Relaxed structures from a DFT study of a free-standing (001) film of 4 cation layers cut from monoclinic (P21/c) HfO2; bare

They can include metastable forms, forms that only their symmetry keeps from distorting, and reference structures, such as a clean host or a free molecule. Many lattices were held, and may come from another functional. Learned potentials proposed many of the starting structures, and made any amorphous part.

A film (8 Hf and 16 O atoms), relaxed in r2SCAN+rVV10:
24
Lattice="5.0868 0 0 0 5.1829 0 0 0 23.9" pbc="T T F"
O 4.044 1.505 6.983
O 1.29 4.156 7.258
Hf 2.81 0.239 7.883
Hf 0.105 2.785 8.094
O 1.558 1.523 8.654
O 3.629 3.887 8.996
O 3.934 1.226 9.571
O 0.874 3.586 9.976
Hf 2.469 2.376 10.454
Hf 4.744 4.953 10.804
O 1.236 1.009 11.272
O 3.198 3.867 11.717
O 3.591 1.326 12.183
O 0.466 4.184 12.628
Hf 2.045 0.24 13.096
Hf 4.32 2.817 13.446
O 0.827 1.607 13.924
O 2.854 3.966 14.329
O 3.159 1.305 14.904
O 0.143 3.67 15.246
Hf 1.596 2.408 15.806
Hf 3.978 4.954 16.017
O 0.411 1.037 16.642
O 2.744 3.687 16.917
